Crystal record: SrLaYF8 (C2)

This crystal was modelled from SrY2F8 (C2/m; itself a constructed crystal) by replacing 50% of the Y by La in an ordered pattern.

Structure relaxed by r2SCAN in our DFT code. Also run on that structure: the hybrid HSE06 (VASP). Relaxed separately: PBEsol (our DFT code).

Computing times, on virtual CPUs of a shared AMD EPYC server
Method | k-points | One run
r2SCAN (our DFT code) | 5×5×7 | 95 s on 1 CPU
PBEsol (our DFT code) | 5×5×7 | 82 s on 1 CPU
SCAN+rVV10 (VASP) | 5×5×7 | not given
SCAN (GPAW) | 5×5×7 | not given
M08-HX (VASP) | 3×3×4 | not given
HSE06 (VASP) | 3×3×4 | not given
HSE06+BSE (VASP) | 3×3×4 | not given
One run is the wall time to compute the 11-atom cell from scratch, at fixed geometry with those k-points, plus any analysis of its bands, orbitals and charges, which differs between methods. The time of a method with +BSE in its name includes its semilocal bands and screening, but not the run whose gap it borrows.

The crystal is monoclinic (C2). Its primitive cell in JSON:
{"lattice_angstrom": [[-0.7608, -5.2574, -3.4583], [-0.7608, 5.2574, -3.4583], [4.2945, 0.0, 0.0552]], "species": ["F", "F", "F", "F", "F", "F", "F", "F", "Sr", "La", "Y"], "fractional": [[0.7683, 0.2317, 0.0], [0.2456, 0.7544, 0.0], [0.362, 0.382, 0.1979], [0.618, 0.638, 0.8021], [0.0664, 0.3313, 0.5718], [0.9553, 0.6834, 0.4188], [0.6687, 0.9336, 0.4282], [0.3166, 0.0447, 0.5812], [0.0033, 0.9967, 0.0], [0.6764, 0.3236, 0.5], [0.3194, 0.6806, 0.5]]}

Method | Band gap (eV) | Formation energy (eV/atom) | Volume per atom (Å³) | Harmonic-mean hole mass (m_e)
r2SCAN | 7.42 | −4.378 | 14.16 | 2.51
HSE06 | 9.08 | n/a | n/a | n/a
PBEsol | 6.70 | −4.060 | 13.96 | n/a

In r2SCAN the valence edge is mainly F p; the conduction edge is mainly La f. M08-HX typically makes a semiconductor's gap 2.1 eV too wide. The hybrid M08-HX in the program VASP disagrees on the band gap, giving 11.71 eV.

At 0 K, r2SCAN finds it unstable, with imaginary vibration at the zone centre (down to 53i cm⁻¹).